Relaxed structures: R-3m Ti8C5(0001) on Pm-3m HoTl(111)

3 cells of Ti8C5(0001) on 4 of HoTl(111), with [01-10] along [10-1]; the film is strained by −0.4% and −0.4% in the plane and +0.3% along its normal. The learned potential PET-MAD placed the film on the substrate, for up to three pairs of terminations. DFT then relaxed up to 6 Å on each side of the interface, with the rest of the substrate held and the rest of the film rigid, and the same atoms of each slab alone.

The interface (45 C, 24 Ho, 72 Ti and 24 Tl atoms), relaxed in r2SCAN+rVV10:
165
Lattice="10.553 0 0 -5.2765 9.1392 0 0 0 40.32" pbc="T T F"
Ho 0.002 0.002 6.554
Ho 5.278 0.002 6.554
Ho -2.637 4.572 6.554
Ho 2.64 4.572 6.554
Tl 0.002 3.047 7.058
Tl 5.279 3.047 7.058
Tl -2.636 7.617 7.058
Tl 2.64 7.617 7.058
Ho 2.638 1.521 8.445
Ho 7.915 1.521 8.445
Ho 0 6.091 8.445
Ho 5.276 6.091 8.445
Tl 0.002 0 9.65
Tl 5.278 0 9.65
Tl -2.637 4.57 9.65
Tl 2.64 4.57 9.65
Ho 0 3.045 10.65
Ho 5.276 3.045 10.65
Ho -2.639 7.614 10.65
Ho 2.638 7.614 10.65
Tl 2.638 1.523 11.801
Tl 7.915 1.523 11.801
Tl 0 6.093 11.801
Tl 5.276 6.093 11.801
Ho 0 0 12.878
Ho 5.276 0 12.878
Ho -2.638 4.57 12.878
Ho 2.638 4.57 12.878
Tl -0.001 3.043 13.989
Tl 5.275 3.043 13.993
Tl -2.639 7.611 13.99
Tl 2.635 7.612 13.99
Ho 2.636 1.52 15
Ho 7.912 1.518 14.999
Ho -0.003 6.086 15.005
Ho 5.277 6.09 14.999
Tl 5.263 0.007 16.202
Tl 10.542 0.005 16.203
Tl 2.633 4.577 16.199
Tl 7.904 4.567 16.205
Ho 5.267 3.045 17.387
Ho -0.001 3.053 17.375
Ho -2.643 7.608 17.375
Ho 2.622 7.617 17.375
Tl 2.617 1.525 18.073
Tl 7.907 1.525 18.073
Tl -0.009 6.099 18.096
Tl 5.265 6.104 18.072
Ti 0.885 1.593 20.422
Ti 6.157 1.55 20.415
Ti -1.73 3.055 20.386
Ti 3.527 3.054 20.415
Ti 0.868 4.551 20.418
Ti 6.143 4.581 20.416
Ti -1.788 6.135 20.418
Ti 3.505 6.135 20.386
Ti -4.353 7.599 20.42
Ti 0.917 7.641 20.418
Ti -1.779 9.13 20.385
Ti 3.466 9.136 20.422
C 1.752 0.021 21.507
C -0.883 1.53 21.508
C 4.392 1.542 21.506
C 7.031 3.056 21.509
C -0.873 4.597 21.512
C 4.402 4.585 21.509
C 1.741 6.109 21.515
C -0.873 7.616 21.515
C 4.404 7.632 21.505
C 7.036 0.022 21.559
C 1.763 3.057 21.558
C -3.526 6.105 21.558
Ti -0.002 0.012 22.655
Ti 5.219 0.016 22.716
Ti 2.666 1.492 22.723
Ti 7.939 1.587 22.724
Ti -0.055 3.062 22.733
Ti 5.275 3.059 22.678
Ti -2.613 4.536 22.717
Ti 2.666 4.631 22.717
Ti -0.003 6.107 22.673
Ti 5.219 6.106 22.723
Ti 2.665 7.584 22.733
Ti -2.611 7.677 22.734
C 3.516 0.013 24.014
C -1.762 3.062 24.015
C 3.514 6.103 24.014
Ti 1.808 0.018 25.313
Ti 7.032 0.013 25.327
Ti 4.371 1.49 25.311
Ti -0.909 1.581 25.311
Ti 1.756 3.059 25.327
Ti 7.084 3.064 25.313
Ti -0.905 4.537 25.311
Ti 4.367 4.628 25.311
Ti -3.521 6.106 25.327
Ti 1.808 6.111 25.313
Ti 4.371 7.583 25.311
Ti -0.909 7.674 25.311
C -0.003 0.013 26.49
C 5.274 0.014 26.491
C 2.636 1.537 26.49
C 7.913 1.536 26.487
C -0.003 3.06 26.491
C 5.273 3.059 26.49
C -2.641 4.583 26.49
C 2.636 4.583 26.487
C -0.003 6.106 26.49
C 5.274 6.107 26.491
C -2.64 7.629 26.487
C 2.636 7.63 26.49
Ti 3.515 0.014 27.651
Ti 8.739 0.011 27.666
Ti 6.184 1.493 27.666
Ti 0.9 1.586 27.668
Ti -1.762 3.06 27.651
Ti 3.462 3.057 27.666
Ti 0.908 4.539 27.666
Ti 6.176 4.632 27.668
Ti -1.814 6.103 27.666
Ti 3.515 6.107 27.651
Ti -4.369 7.585 27.666
Ti 0.9 7.679 27.668
C 7.033 0.013 28.964
C 1.757 3.06 28.964
C -3.52 6.106 28.964
Ti -0.005 0.015 30.239
Ti 5.272 3.062 30.239
Ti -0.005 6.108 30.239
Ti 5.316 0.015 30.259
Ti 7.89 1.501 30.258
Ti 2.612 1.579 30.259
Ti 0.039 3.061 30.259
Ti 2.613 4.547 30.258
Ti -2.665 4.626 30.259
Ti 5.316 6.108 30.259
Ti -2.663 7.594 30.258
Ti 2.612 7.672 30.259
C 8.783 0.014 31.432
C 0.878 1.543 31.431
C 6.155 1.532 31.429
C 3.507 3.06 31.432
C 0.878 4.578 31.429
C 6.155 4.589 31.431
C -1.77 6.107 31.432
C -4.398 7.624 31.429
C 0.878 7.636 31.431
C 3.514 0.013 31.482
C -1.763 3.059 31.482
C 3.514 6.106 31.482
Ti 1.665 0.014 32.612
Ti 7.03 0.018 32.562
Ti -0.839 1.46 32.615
Ti 4.439 1.615 32.614
Ti 1.753 3.064 32.562
Ti 6.941 3.06 32.612
Ti 4.438 4.506 32.615
Ti -0.838 4.661 32.614
Ti -3.523 6.111 32.562
Ti 1.665 6.107 32.612
Ti -0.839 7.553 32.615
Ti 4.439 7.707 32.614
C 0 0.011 33.752
C 5.276 3.057 33.752
C 0 6.104 33.752

The strained slab of R-3m Ti8C5(0001) alone (45 C and 72 Ti atoms), relaxed in r2SCAN+rVV10:
117
Lattice="10.553 0 0 -5.2765 9.1392 0 0 0 26.88" pbc="T T F"
Ti 3.503 0.016 6.765
Ti 8.745 0.017 6.807
Ti 6.159 1.51 6.807
Ti 0.883 1.572 6.81
Ti 3.469 3.064 6.807
Ti 8.78 3.063 6.765
Ti 0.882 4.556 6.807
Ti 6.16 4.618 6.81
Ti -1.808 6.11 6.807
Ti 3.503 6.109 6.765
Ti 6.159 7.603 6.807
Ti 0.883 7.665 6.81
C 1.737 0.018 7.877
C 4.387 1.548 7.876
C 9.664 1.534 7.877
C 7.013 3.065 7.877
C -0.89 4.594 7.876
C 4.387 4.581 7.877
C 1.737 6.111 7.877
C -0.889 7.627 7.877
C 4.387 7.64 7.876
C 7.021 0.017 7.952
C 1.745 3.064 7.952
C 7.021 6.11 7.952
Ti 5.208 0.018 9.114
Ti 10.538 0.016 9.06
Ti 2.652 1.494 9.114
Ti 7.927 1.588 9.113
Ti -0.068 3.064 9.114
Ti 5.262 3.062 9.06
Ti 7.928 4.54 9.114
Ti 2.651 4.634 9.113
Ti -0.015 6.109 9.06
Ti 5.208 6.11 9.113
Ti 2.652 7.587 9.114
Ti -2.626 7.681 9.113
C 3.502 0.017 10.4
C 8.779 3.063 10.4
C 3.502 6.109 10.4
Ti 1.796 0.022 11.693
Ti 7.021 0.017 11.707
Ti 4.359 1.494 11.691
Ti 9.632 1.585 11.691
Ti 1.744 3.063 11.707
Ti 7.072 3.068 11.693
Ti -0.917 4.54 11.691
Ti 4.356 4.631 11.691
Ti 1.796 6.114 11.693
Ti 7.021 6.109 11.707
Ti 4.359 7.587 11.691
Ti -0.921 7.678 11.691
C 5.262 0.017 12.87
C 10.538 0.017 12.87
C 2.624 1.54 12.87
C 7.901 1.54 12.867
C -0.014 3.064 12.87
C 5.262 3.063 12.87
C 2.624 4.586 12.867
C 7.9 4.587 12.87
C -0.015 6.109 12.87
C 5.262 6.11 12.87
C -2.652 7.633 12.867
C 2.624 7.633 12.87
Ti 3.503 0.017 14.031
Ti 8.727 0.014 14.046
Ti 6.172 1.496 14.046
Ti 0.888 1.589 14.048
Ti 3.45 3.06 14.046
Ti 8.78 3.064 14.031
Ti 0.896 4.543 14.046
Ti 6.164 4.636 14.048
Ti -1.826 6.107 14.046
Ti 3.503 6.11 14.031
Ti -4.381 7.589 14.046
Ti 0.888 7.682 14.048
C 7.022 0.017 15.344
C 1.745 3.063 15.344
C 7.022 6.11 15.344
Ti 5.304 0.018 16.639
Ti 10.536 0.019 16.619
Ti 7.878 1.504 16.638
Ti 2.6 1.583 16.639
Ti 0.027 3.065 16.639
Ti 5.26 3.065 16.619
Ti 2.602 4.551 16.638
Ti 7.877 4.629 16.639
Ti -0.017 6.112 16.619
Ti 5.304 6.111 16.639
Ti -2.675 7.597 16.638
Ti 2.6 7.676 16.639
C 8.772 0.017 17.812
C 0.867 1.546 17.811
C 6.143 1.535 17.809
C 3.495 3.064 17.812
C 0.866 4.582 17.809
C 6.143 4.593 17.811
C -1.781 6.11 17.812
C 0.866 7.639 17.811
C 6.143 7.628 17.809
C 3.502 0.017 17.862
C 8.778 3.063 17.862
C 3.502 6.109 17.862
Ti 7.018 0.021 18.942
Ti 1.741 3.068 18.942
Ti 7.018 6.114 18.942
Ti 1.653 0.017 18.992
Ti 9.703 1.464 18.995
Ti 4.427 1.618 18.994
Ti 6.929 3.064 18.992
Ti 4.426 4.51 18.995
Ti -0.85 4.665 18.994
Ti 1.653 6.11 18.992
Ti -0.85 7.556 18.995
Ti 4.427 7.711 18.994
C 10.541 0.014 20.132
C 5.264 3.061 20.132
C -0.012 6.107 20.132

The interface (45 C, 24 Ho, 72 Ti and 24 Tl atoms), relaxed in r2SCAN+rVV10:
165
Lattice="10.553 0 0 -5.2765 9.1392 0 0 0 40.32" pbc="T T F"
Ho 0.002 0.002 6.969
Ho 5.278 0.002 6.969
Ho -2.637 4.572 6.969
Ho 2.64 4.572 6.969
Tl 0.002 3.047 7.473
Tl 5.279 3.047 7.473
Tl -2.636 7.617 7.473
Tl 2.64 7.617 7.473
Ho 2.638 1.521 8.86
Ho 7.915 1.521 8.86
Ho 0 6.091 8.86
Ho 5.276 6.091 8.86
Tl 0.002 0 10.065
Tl 5.278 0 10.065
Tl -2.637 4.57 10.065
Tl 2.64 4.57 10.065
Ho 0 3.045 11.065
Ho 5.276 3.045 11.065
Ho -2.639 7.614 11.065
Ho 2.638 7.614 11.065
Tl 2.638 1.523 12.216
Tl 7.915 1.523 12.216
Tl 0 6.093 12.216
Tl 5.276 6.093 12.216
Ho 0 0 13.293
Ho 5.276 0 13.293
Ho -2.638 4.57 13.293
Ho 2.638 4.57 13.293
Tl -0.003 3.049 14.431
Tl 5.272 3.045 14.405
Tl -2.641 7.62 14.427
Tl 2.64 7.614 14.428
Ho 2.611 1.492 15.516
Ho 7.951 1.512 15.51
Ho 5.264 6.128 15.513
Ho 0.001 6.095 15.557
Tl 5.321 0.01 16.482
Tl 2.602 4.526 16.489
Tl -2.667 4.619 16.477
Tl 10.535 0 16.737
Ho 5.287 3.056 17.909
Ho -0.258 3.108 18.011
Ho 2.685 7.36 18.009
Ho -2.458 7.798 18.001
Tl 7.75 1.224 18.666
Tl 2.477 1.811 18.664
Tl -0.019 6.09 18.749
Tl 5.591 6.113 18.665
C -1.69 3.037 19.783
C 3.456 6.161 19.785
C -1.825 9.056 19.79
Ti 4.354 1.472 21.045
Ti 7.064 3.039 21.045
Ti 4.353 4.604 21.041
Ti 1.796 6.08 21.05
Ti 9.625 1.567 21.077
Ti 1.714 3.051 21.122
Ti -0.929 4.513 21.053
Ti 7.035 6.09 21.12
Ti 4.338 7.561 21.079
Ti -0.931 7.658 21.055
Ti -3.481 9.126 21.075
Ti 1.73 9.105 21.123
C 2.621 1.512 22.227
C 7.892 1.52 22.224
C -0.038 3.036 22.25
C 5.254 3.038 22.232
C 2.624 4.567 22.209
C 7.897 4.55 22.213
C 5.251 6.083 22.227
C -2.655 7.622 22.244
C 2.623 7.594 22.248
C -0.034 9.133 22.216
C 5.253 9.129 22.201
C -0.023 6.083 22.268
Ti 3.505 0 23.41
Ti 6.156 1.479 23.408
Ti 0.881 1.551 23.42
Ti 3.455 3.039 23.405
Ti 8.758 3.043 23.41
Ti 0.882 4.523 23.42
Ti 6.153 4.597 23.407
Ti -1.826 6.084 23.42
Ti 3.498 6.07 23.408
Ti 0.878 7.645 23.422
Ti 6.155 7.57 23.417
Ti 3.45 9.133 23.418
C 1.738 3.033 24.708
C 7.008 6.08 24.708
C 1.736 9.131 24.709
Ti 7.868 1.465 26.007
Ti 2.588 1.556 26.006
Ti 0.028 3.039 26.008
Ti 5.253 3.034 26.022
Ti 2.592 4.511 26.007
Ti 7.865 4.602 26.006
Ti -0.023 6.08 26.022
Ti 5.305 6.085 26.008
Ti -2.685 7.558 26.007
Ti 2.588 7.648 26.006
Ti 0.028 9.132 26.008
Ti 5.253 9.127 26.022
C 0.857 1.511 27.183
C 6.133 1.511 27.185
C 3.495 3.034 27.186
C 8.771 3.034 27.185
C 0.856 4.558 27.185
C 6.133 4.557 27.183
C -1.782 6.081 27.186
C 3.494 6.08 27.185
C 0.857 7.603 27.183
C 6.133 7.604 27.185
C -1.782 9.127 27.185
C 3.495 9.127 27.186
Ti 1.735 3.034 28.346
Ti 7.012 6.081 28.346
Ti 1.735 9.127 28.346
Ti 9.681 1.467 28.362
Ti 4.397 1.56 28.364
Ti 6.959 3.031 28.361
Ti 4.405 4.513 28.362
Ti -0.88 4.606 28.364
Ti 1.683 6.077 28.361
Ti -0.872 7.56 28.362
Ti 4.397 7.653 28.364
Ti -3.594 9.124 28.361
C 5.254 3.034 29.654
C -0.023 6.08 29.654
C 5.254 9.127 29.654
Ti 0.822 1.457 30.943
Ti 6.098 1.571 30.943
Ti 3.558 3.037 30.944
Ti 6.098 4.503 30.943
Ti 0.821 4.618 30.943
Ti -1.718 6.083 30.944
Ti 0.822 7.55 30.943
Ti 6.098 7.664 30.943
Ti 3.558 9.129 30.944
Ti 8.769 3.036 31.005
Ti 3.493 6.082 31.005
Ti -1.784 9.129 31.005
C 1.734 3.035 32.096
C 7.01 6.081 32.096
C 1.734 9.127 32.096
C 4.37 1.508 32.161
C 9.647 1.514 32.162
C 7.014 3.034 32.162
C -0.906 4.554 32.161
C 4.37 4.56 32.162
C 1.738 6.08 32.162
C -0.906 7.607 32.162
C 4.37 7.601 32.161
C -3.539 9.126 32.162
Ti 2.595 1.543 33.254
Ti 7.872 1.48 33.255
Ti 0.012 3.035 33.255
Ti 5.252 3.035 33.306
Ti 2.595 4.526 33.255
Ti 7.872 4.589 33.254
Ti -0.024 6.081 33.306
Ti 5.288 6.082 33.255
Ti -2.681 7.572 33.255
Ti 2.595 7.636 33.254
Ti 0.012 9.128 33.255
Ti 5.252 9.127 33.306

The strained slab of R-3m Ti8C5(0001) alone (45 C and 72 Ti atoms), relaxed in r2SCAN+rVV10:
117
Lattice="10.553 0 0 -5.2765 9.1392 0 0 0 26.88" pbc="T T F"
C 8.764 3.034 6.795
C 3.487 6.081 6.795
C -1.789 9.127 6.795
Ti 4.329 1.446 7.904
Ti 9.606 1.573 7.901
Ti 1.727 3.034 7.913
Ti 7.077 3.033 7.9
Ti -0.947 4.493 7.904
Ti 4.329 4.619 7.901
Ti 1.8 6.079 7.9
Ti 7.004 6.08 7.913
Ti 4.329 7.539 7.904
Ti -0.947 7.666 7.901
Ti -3.476 9.126 7.9
Ti 1.727 9.126 7.913
C 5.246 3.035 9.027
C -0.03 6.081 9.028
C 5.246 9.127 9.028
C 2.604 1.516 9.062
C 7.881 1.505 9.062
C -0.025 3.033 9.062
C 2.604 4.552 9.062
C 7.88 4.562 9.062
C 5.252 6.08 9.062
C -2.672 7.598 9.062
C 2.604 7.608 9.062
C -0.025 9.126 9.062
Ti 0.868 1.545 10.244
Ti 6.144 1.479 10.242
Ti 3.45 3.034 10.242
Ti 0.868 4.526 10.242
Ti 6.144 4.591 10.244
Ti -1.827 6.081 10.242
Ti 0.868 7.637 10.244
Ti 6.144 7.572 10.242
Ti 3.45 9.127 10.242
Ti 8.764 3.034 10.252
Ti 3.487 6.081 10.252
Ti -1.79 9.127 10.252
C 1.728 3.034 11.533
C 7.004 6.08 11.533
C 1.728 9.127 11.533
Ti 7.862 1.466 12.833
Ti 2.582 1.557 12.832
Ti 0.022 3.04 12.834
Ti 5.247 3.035 12.848
Ti 2.585 4.513 12.833
Ti 7.858 4.603 12.832
Ti -0.03 6.082 12.848
Ti 5.298 6.087 12.834
Ti -2.691 7.559 12.833
Ti 2.582 7.65 12.832
Ti 0.022 9.133 12.834
Ti 5.247 9.128 12.848
C 0.85 1.512 14.009
C 6.127 1.513 14.011
C 3.488 3.036 14.012
C 8.764 3.035 14.011
C 0.85 4.559 14.011
C 6.127 4.558 14.009
C -1.788 6.082 14.012
C 3.488 6.082 14.011
C 0.85 7.605 14.009
C 6.127 7.605 14.011
C -1.789 9.128 14.011
C 3.488 9.129 14.012
Ti 9.675 1.468 15.188
Ti 4.39 1.562 15.19
Ti 1.729 3.036 15.172
Ti 6.953 3.033 15.187
Ti 4.398 4.515 15.188
Ti -0.886 4.608 15.19
Ti 1.676 6.079 15.187
Ti 7.005 6.082 15.172
Ti -0.878 7.561 15.188
Ti 4.39 7.654 15.19
Ti -3.6 9.125 15.187
Ti 1.729 9.129 15.172
C 5.247 3.035 16.48
C -0.029 6.082 16.48
C 5.247 9.128 16.48
Ti 0.815 1.458 17.769
Ti 6.091 1.573 17.769
Ti 3.552 3.038 17.77
Ti 8.763 3.037 17.831
Ti 6.092 4.505 17.769
Ti 0.815 4.619 17.769
Ti -1.725 6.084 17.77
Ti 3.486 6.083 17.831
Ti 0.815 7.551 17.769
Ti 6.091 7.665 17.769
Ti -1.79 9.13 17.831
Ti 3.552 9.131 17.77
C 1.727 3.036 18.922
C 7.004 6.083 18.922
C 1.727 9.129 18.922
C 4.364 1.509 18.987
C 9.64 1.515 18.988
C 7.008 3.035 18.988
C -0.913 4.556 18.987
C 4.364 4.562 18.988
C 1.731 6.081 18.988
C -0.913 7.608 18.988
C 4.364 7.602 18.987
C -3.545 9.128 18.988
Ti 2.588 1.544 20.08
Ti 7.865 1.481 20.081
Ti 0.005 3.037 20.081
Ti 5.246 3.036 20.132
Ti 2.589 4.527 20.081
Ti 7.865 4.591 20.08
Ti -0.03 6.082 20.132
Ti 5.282 6.083 20.081
Ti -2.688 7.574 20.081
Ti 2.588 7.637 20.08
Ti 0.005 9.13 20.081
Ti 5.246 9.129 20.132

The interface (45 C, 24 Ho, 72 Ti and 24 Tl atoms), relaxed in r2SCAN+rVV10:
165
Lattice="10.553 0 0 -5.2765 9.1392 0 0 0 40.32" pbc="T T F"
Tl 0 3.053 7.119
Tl 5.277 3.053 7.119
Tl -2.638 7.622 7.119
Tl 2.639 7.622 7.119
Ho 2.638 1.524 8.081
Ho 7.915 1.524 8.081
Ho 0 6.094 8.081
Ho 5.276 6.094 8.081
Tl 5.273 0 8.961
Tl 10.549 0 8.961
Tl 2.635 4.57 8.961
Tl 7.911 4.57 8.961
Ho -0.003 3.045 10.321
Ho 5.274 3.045 10.321
Ho -2.641 7.614 10.321
Ho 2.635 7.614 10.321
Tl 2.639 1.525 11.375
Tl 7.915 1.525 11.375
Tl 0.001 6.095 11.375
Tl 5.277 6.095 11.375
Ho 0 0 12.496
Ho 5.276 0 12.496
Ho -2.638 4.57 12.496
Ho 2.638 4.57 12.496
Tl 0 3.046 13.573
Tl 5.276 3.046 13.573
Tl -2.638 7.616 13.573
Tl 2.638 7.616 13.573
Ho 2.664 1.43 14.97
Ho 7.838 1.458 15.006
Ho -0.023 6.179 14.958
Ho 5.288 6.212 15.158
Tl -0.035 0.073 15.512
Tl -2.635 4.592 15.462
Tl 2.608 4.607 15.536
Tl -0.026 9.097 15.727
Ho 0.046 3.139 16.871
Ho 5.124 3.163 17.015
Ho 2.483 7.654 17.654
Ho -2.518 7.609 17.779
Tl 8.037 1.759 18.342
Ho 7.766 4.532 18.326
Ho 10.459 0.029 18.398
Tl 5.219 6.146 18.438
Tl 2.366 1.469 18.477
Ho 2.667 4.458 18.494
Tl 0.087 6.006 18.471
Ho 5.308 0.557 18.614
C 4.299 2.754 19.34
C 3.128 8.885 19.542
C -1.971 6.213 19.62
Ti 6.912 6.047 20.947
Ti 4.149 7.527 20.934
Ti 9.426 1.37 20.988
Ti 1.522 2.902 20.999
Ti 6.768 2.894 20.97
Ti 4.296 4.415 20.968
Ti -1.104 4.54 20.965
Ti 1.585 5.991 21.022
Ti -1.064 7.511 21.011
Ti -3.668 9.045 21.017
Ti 1.595 9.014 21.05
Ti 4.224 1.442 21.073
C 2.44 1.438 22.14
C 7.721 1.414 22.144
C -0.207 2.94 22.087
C 2.467 4.436 22.079
C 7.719 4.466 22.098
C -0.193 5.988 22.134
C 5.101 5.997 22.118
C 5.072 9.025 22.113
C 5.077 2.946 22.219
C -2.815 7.516 22.166
C 2.459 7.502 22.161
C -0.182 9.035 22.266
Ti 0.686 1.368 23.322
Ti 3.304 2.961 23.296
Ti 8.552 2.957 23.294
Ti 6.018 4.443 23.317
Ti 0.715 4.495 23.309
Ti -1.951 5.974 23.3
Ti 3.292 5.958 23.312
Ti 5.978 7.56 23.31
Ti 3.339 9.022 23.309
Ti 6.001 1.461 23.37
Ti 0.722 7.453 23.352
Ti -2.003 9.034 23.359
C 6.86 2.953 24.622
C 1.577 5.969 24.619
C -3.721 9.032 24.622
Ti 2.427 1.368 25.921
Ti 7.7 1.458 25.92
Ti -0.188 2.937 25.936
Ti 5.141 2.942 25.922
Ti 7.704 4.414 25.921
Ti 2.424 4.505 25.92
Ti -0.136 5.988 25.922
Ti 5.089 5.983 25.936
Ti 2.427 7.46 25.921
Ti -2.853 7.551 25.92
Ti -0.188 9.029 25.936
Ti 5.141 9.034 25.922
C 0.692 1.414 27.099
C 5.969 1.413 27.096
C 3.33 2.937 27.099
C 8.607 2.937 27.099
C 0.692 4.46 27.096
C 5.969 4.46 27.099
C -1.947 5.983 27.099
C 3.33 5.984 27.099
C 0.692 7.507 27.099
C 5.969 7.506 27.096
C -1.946 9.03 27.099
C 3.33 9.029 27.099
Ti 4.24 1.37 28.275
Ti 9.509 1.463 28.277
Ti 1.518 2.934 28.275
Ti 6.848 2.937 28.26
Ti -1.036 4.416 28.275
Ti 4.232 4.509 28.277
Ti 1.571 5.984 28.26
Ti 6.795 5.98 28.275
Ti 4.24 7.463 28.275
Ti -1.044 7.556 28.277
Ti -3.705 9.03 28.26
Ti 1.518 9.027 28.275
C -0.187 2.937 29.567
C 5.09 5.983 29.567
C -0.187 9.029 29.567
Ti 5.934 1.36 30.857
Ti 0.657 1.474 30.856
Ti 3.328 2.939 30.918
Ti 8.67 2.939 30.857
Ti 0.658 4.406 30.857
Ti 5.934 4.521 30.856
Ti -1.948 5.985 30.918
Ti 3.394 5.986 30.857
Ti 5.934 7.452 30.857
Ti 0.657 7.567 30.856
Ti -1.883 9.032 30.857
Ti 3.328 9.031 30.918
C 6.846 2.938 32.01
C 1.569 5.984 32.01
C -3.707 9.03 32.01
C 4.206 1.417 32.075
C 9.482 1.411 32.074
C 1.573 2.936 32.076
C -1.07 4.463 32.075
C 4.206 4.457 32.074
C 6.85 5.983 32.076
C -1.071 7.503 32.074
C 4.206 7.51 32.075
C 1.574 9.029 32.076
Ti 2.431 1.382 33.168
Ti 7.707 1.446 33.167
Ti -0.188 2.937 33.219
Ti 5.124 2.938 33.169
Ti 7.707 4.429 33.168
Ti 2.431 4.492 33.167
Ti -0.153 5.985 33.169
Ti 5.088 5.984 33.219
Ti -2.846 7.539 33.167
Ti 2.431 7.475 33.168
Ti -0.188 9.03 33.219
Ti 5.124 9.031 33.169
